Relaxed structures from a DFT study of the reaction H* + H* → H2(g) (recombinative desorption; both atoms leave one Ge atom) with both atoms from the first of two neighbouring top atoms that aren't dimerised (GeH-H and GeH-H) on H-covered Ge(001)-2×1, strained by +1.5% in its plane

They can include metastable forms and reference structures, such as a clean host or a free molecule. Learned potentials proposed many of the starting structures, and made any amorphous part.

A slab (Ge112H50), relaxed in r2SCAN+rVV10 with the first 64 atoms held:
162
Lattice="16.241 0 0 0 16.241 0 0 0 27.5" pbc="T T F"
H 2.03 0.848 6
H 6.09 0.848 6
H 10.151 0.848 6
H 14.211 0.848 6
H 2.03 3.212 6
H 6.09 3.212 6
H 10.151 3.212 6
H 14.211 3.212 6
H 2.03 4.908 6
H 6.09 4.908 6
H 10.151 4.908 6
H 14.211 4.908 6
H 2.03 7.272 6
H 6.09 7.272 6
H 10.151 7.272 6
H 14.211 7.272 6
H 2.03 8.969 6
H 6.09 8.969 6
H 10.151 8.969 6
H 14.211 8.969 6
H 2.03 11.333 6
H 6.09 11.333 6
H 10.151 11.333 6
H 14.211 11.333 6
H 2.03 13.029 6
H 6.09 13.029 6
H 10.151 13.029 6
H 14.211 13.029 6
H 2.03 15.393 6
H 6.09 15.393 6
H 10.151 15.393 6
H 14.211 15.393 6
Ge 2.03 2.03 6.987
Ge 6.09 2.03 6.987
Ge 10.151 2.03 6.987
Ge 14.211 2.03 6.987
Ge 2.03 6.09 6.987
Ge 6.09 6.09 6.987
Ge 10.151 6.09 6.987
Ge 14.211 6.09 6.987
Ge 2.03 10.151 6.987
Ge 6.09 10.151 6.987
Ge 10.151 10.151 6.987
Ge 14.211 10.151 6.987
Ge 2.03 14.211 6.987
Ge 6.09 14.211 6.987
Ge 10.151 14.211 6.987
Ge 14.211 14.211 6.987
Ge 0 2.03 8.387
Ge 4.06 2.03 8.387
Ge 8.12 2.03 8.387
Ge 12.181 2.03 8.387
Ge 0 6.09 8.387
Ge 4.06 6.09 8.387
Ge 8.12 6.09 8.387
Ge 12.181 6.09 8.387
Ge 0 10.151 8.387
Ge 4.06 10.151 8.387
Ge 8.12 10.151 8.387
Ge 12.181 10.151 8.387
Ge 0 14.211 8.387
Ge 4.06 14.211 8.387
Ge 8.12 14.211 8.387
Ge 12.181 14.211 8.387
Ge 4.093 0 9.78
Ge 8.087 0 9.779
Ge 12.214 0 9.779
Ge 16.208 0 9.78
Ge 4.086 4.056 9.77
Ge 8.1 4.065 9.789
Ge 12.2 4.065 9.789
Ge 16.215 4.056 9.77
Ge 4.09 8.12 9.777
Ge 8.083 8.121 9.78
Ge 12.218 8.12 9.78
Ge 16.21 8.121 9.777
Ge 4.086 12.185 9.77
Ge 8.1 12.176 9.789
Ge 12.201 12.176 9.789
Ge 16.215 12.185 9.77
Ge 2.03 0 11.083
Ge 10.15 0 11.083
Ge 2.03 4.058 11.081
Ge 10.15 4.099 11.136
Ge 2.03 8.12 11.083
Ge 10.15 8.121 11.08
Ge 10.151 12.142 11.136
Ge 2.03 12.183 11.081
Ge 6.081 4.045 11.244
Ge 14.22 4.045 11.244
Ge 6.081 12.196 11.244
Ge 14.22 12.195 11.244
Ge 6.091 0 11.27
Ge 14.21 0 11.269
Ge 6.084 8.121 11.267
Ge 14.217 8.12 11.267
Ge 2.03 2.03 12.426
Ge 10.151 2.033 12.431
Ge 2.029 6.088 12.424
Ge 2.03 10.153 12.423
Ge 2.03 14.211 12.426
Ge 10.15 14.208 12.431
Ge 10.151 6.156 12.501
Ge 10.15 10.085 12.501
Ge 6.089 2.031 12.717
Ge 14.212 2.031 12.716
Ge 6.074 6.061 12.683
Ge 14.227 6.06 12.683
Ge 6.073 10.181 12.682
Ge 14.227 10.18 12.683
Ge 6.089 14.21 12.717
Ge 14.211 14.21 12.716
Ge 0.13 2.031 13.982
Ge 3.93 2.03 13.982
Ge 8.251 2.031 13.986
Ge 12.05 2.03 13.986
Ge 0.127 6.086 13.973
Ge 3.932 6.086 13.972
Ge 8.192 6.085 13.988
Ge 12.109 6.084 13.988
Ge 0.127 10.155 13.972
Ge 3.932 10.155 13.973
Ge 8.191 10.157 13.988
Ge 12.109 10.156 13.989
Ge 0.13 14.211 13.982
Ge 3.93 14.21 13.983
Ge 8.25 14.211 13.986
Ge 12.05 14.21 13.985
Ge 0.778 0 15.22
Ge 3.281 0 15.22
Ge 8.899 0 15.226
Ge 11.402 0 15.227
Ge 0.779 4.062 15.218
Ge 3.281 4.062 15.218
Ge 8.896 4.065 15.224
Ge 11.406 4.064 15.224
Ge 0.777 8.12 15.204
Ge 3.283 8.12 15.205
Ge 0.778 12.179 15.218
Ge 3.281 12.179 15.219
Ge 8.895 12.177 15.224
Ge 11.405 12.177 15.224
Ge 8.014 8.121 15.341
Ge 12.289 8.12 15.341
H 6.598 8.121 15.944
H 13.707 8.119 15.939
H 9.001 8.121 16.513
H 11.306 8.119 16.516
H 0.264 -0.001 16.671
H 3.796 0.001 16.671
H 8.384 0 16.677
H 11.917 0 16.677
H 0.263 4.063 16.669
H 3.798 4.065 16.668
H 8.392 4.058 16.679
H 11.91 4.059 16.678
H 0.268 8.12 16.657
H 3.792 8.121 16.657
H 0.262 12.175 16.668
H 3.796 12.177 16.669
H 8.391 12.183 16.679
H 11.909 12.184 16.679

A slab (Ge112H48), relaxed in r2SCAN+rVV10 with the first 64 atoms held:
160
Lattice="16.241 0 0 0 16.241 0 0 0 27.5" pbc="T T F"
H 2.03 0.848 6
H 6.09 0.848 6
H 10.151 0.848 6
H 14.211 0.848 6
H 2.03 3.212 6
H 6.09 3.212 6
H 10.151 3.212 6
H 14.211 3.212 6
H 2.03 4.908 6
H 6.09 4.908 6
H 10.151 4.908 6
H 14.211 4.908 6
H 2.03 7.272 6
H 6.09 7.272 6
H 10.151 7.272 6
H 14.211 7.272 6
H 2.03 8.969 6
H 6.09 8.969 6
H 10.151 8.969 6
H 14.211 8.969 6
H 2.03 11.333 6
H 6.09 11.333 6
H 10.151 11.333 6
H 14.211 11.333 6
H 2.03 13.029 6
H 6.09 13.029 6
H 10.151 13.029 6
H 14.211 13.029 6
H 2.03 15.393 6
H 6.09 15.393 6
H 10.151 15.393 6
H 14.211 15.393 6
Ge 2.03 2.03 6.987
Ge 6.09 2.03 6.987
Ge 10.151 2.03 6.987
Ge 14.211 2.03 6.987
Ge 2.03 6.09 6.987
Ge 6.09 6.09 6.987
Ge 10.151 6.09 6.987
Ge 14.211 6.09 6.987
Ge 2.03 10.151 6.987
Ge 6.09 10.151 6.987
Ge 10.151 10.151 6.987
Ge 14.211 10.151 6.987
Ge 2.03 14.211 6.987
Ge 6.09 14.211 6.987
Ge 10.151 14.211 6.987
Ge 14.211 14.211 6.987
Ge 0 2.03 8.387
Ge 4.06 2.03 8.387
Ge 8.12 2.03 8.387
Ge 12.181 2.03 8.387
Ge 0 6.09 8.387
Ge 4.06 6.09 8.387
Ge 8.12 6.09 8.387
Ge 12.181 6.09 8.387
Ge 0 10.151 8.387
Ge 4.06 10.151 8.387
Ge 8.12 10.151 8.387
Ge 12.181 10.151 8.387
Ge 0 14.211 8.387
Ge 4.06 14.211 8.387
Ge 8.12 14.211 8.387
Ge 12.181 14.211 8.387
Ge 4.093 0 9.779
Ge 8.086 0 9.778
Ge 12.211 0 9.78
Ge 16.208 0 9.781
Ge 4.094 4.059 9.777
Ge 8.091 4.063 9.784
Ge 12.202 4.064 9.786
Ge 16.214 4.058 9.775
Ge 4.096 8.12 9.777
Ge 8.084 8.121 9.78
Ge 12.214 8.12 9.775
Ge 16.216 8.121 9.776
Ge 4.095 12.182 9.777
Ge 8.091 12.179 9.784
Ge 12.202 12.177 9.786
Ge 16.214 12.183 9.775
Ge 2.031 0 11.083
Ge 10.147 0 11.083
Ge 2.033 4.058 11.082
Ge 10.144 4.08 11.112
Ge 2.035 8.12 11.083
Ge 10.153 8.121 11.079
Ge 2.033 12.183 11.082
Ge 10.144 12.162 11.112
Ge 6.089 0 11.268
Ge 14.209 0 11.27
Ge 14.215 4.046 11.253
Ge 6.089 4.059 11.265
Ge 6.087 8.121 11.27
Ge 14.214 8.12 11.257
Ge 6.09 12.182 11.265
Ge 14.214 12.195 11.253
Ge 2.031 2.029 12.427
Ge 10.144 2.031 12.429
Ge 2.037 6.089 12.423
Ge 2.037 10.152 12.424
Ge 2.031 14.212 12.428
Ge 10.144 14.211 12.429
Ge 10.126 6.128 12.463
Ge 10.126 10.114 12.463
Ge 6.093 2.03 12.716
Ge 14.209 2.029 12.722
Ge 6.104 6.086 12.713
Ge 14.237 6.079 12.689
Ge 6.105 10.156 12.714
Ge 14.237 10.162 12.689
Ge 6.093 14.211 12.716
Ge 14.209 14.212 12.722
Ge 0.131 2.03 13.983
Ge 3.933 2.029 13.981
Ge 8.247 2.038 13.988
Ge 12.044 2.026 13.985
Ge 12.079 6.036 13.95
Ge 0.138 6.086 13.979
Ge 3.941 6.088 13.973
Ge 8.229 6.189 14.035
Ge 8.23 10.053 14.034
Ge 0.138 10.155 13.979
Ge 3.941 10.153 13.973
Ge 12.079 10.206 13.951
Ge 0.131 14.212 13.983
Ge 3.933 14.211 13.981
Ge 8.247 14.204 13.989
Ge 12.043 14.215 13.985
Ge 0.781 0 15.223
Ge 3.283 0 15.221
Ge 8.89 0.001 15.224
Ge 11.393 0 15.227
Ge 11.376 4.048 15.227
Ge 0.784 4.058 15.221
Ge 3.287 4.062 15.218
Ge 8.868 4.096 15.201
Ge 0.783 8.12 15.213
Ge 3.289 8.12 15.21
Ge 11.81 8.121 15.209
Ge 8.868 12.146 15.201
Ge 0.784 12.183 15.221
Ge 3.287 12.179 15.218
Ge 11.375 12.193 15.228
H 10.205 8.122 15.624
Ge 8.388 8.121 15.658
H 12.396 8.12 16.634
H 0.266 -0.001 16.674
H 3.795 0.001 16.673
H 8.382 0 16.677
H 11.913 0.001 16.676
H 0.267 4.064 16.671
H 3.799 4.064 16.669
H 8.39 4.059 16.666
H 11.908 4.071 16.671
H 0.269 8.12 16.665
H 3.8 8.121 16.663
H 0.266 12.175 16.671
H 3.799 12.178 16.67
H 8.391 12.181 16.667
H 11.907 12.173 16.672
